Relaxed point defects in ErScNi (Pnma)

Each is one defect in a periodic cell, named by the atoms that it adds and removes. Nearby atoms may have rearranged, and its site needn't be the most stable one. Unless it was free, the lattice is the bulk crystal's, which may come from another functional.

One interstitial H atom (Er8HNi8Sc8), relaxed in r2SCAN with the lattice free:
25
Lattice="0 -9.2218 0 6.6271 13.8327 -0.025 -0.0305 -4.6109 8.0315" pbc="T T T"
Sc 2.458 -1.158 0.631
Sc 2.465 3.453 0.596
Ni 4.988 3.453 0.696
Ni 4.978 8.064 0.721
Er 0.2 -8.069 1.365
Er 0.2 -3.469 1.365
Er 3.515 1.173 2.588
Er 3.515 5.733 2.588
Ni 1.698 -1.158 3.152
Ni 1.663 -5.769 3.26
Sc 5.787 3.453 3.311
Sc 5.765 8.064 3.325
Sc 0.942 -8.061 4.652
Sc 0.942 -3.478 4.652
H 0.959 -1.158 4.662
Ni 5.031 1.14 4.714
Ni 5.031 5.766 4.714
Er 3.207 -1.158 5.343
Er 3.213 3.453 5.346
Er 6.504 8.064 6.611
Er 6.48 3.453 6.656
Ni 1.69 -8.086 7.271
Ni 1.69 -3.452 7.271
Sc 4.223 -3.464 7.337
Sc 4.223 1.147 7.337
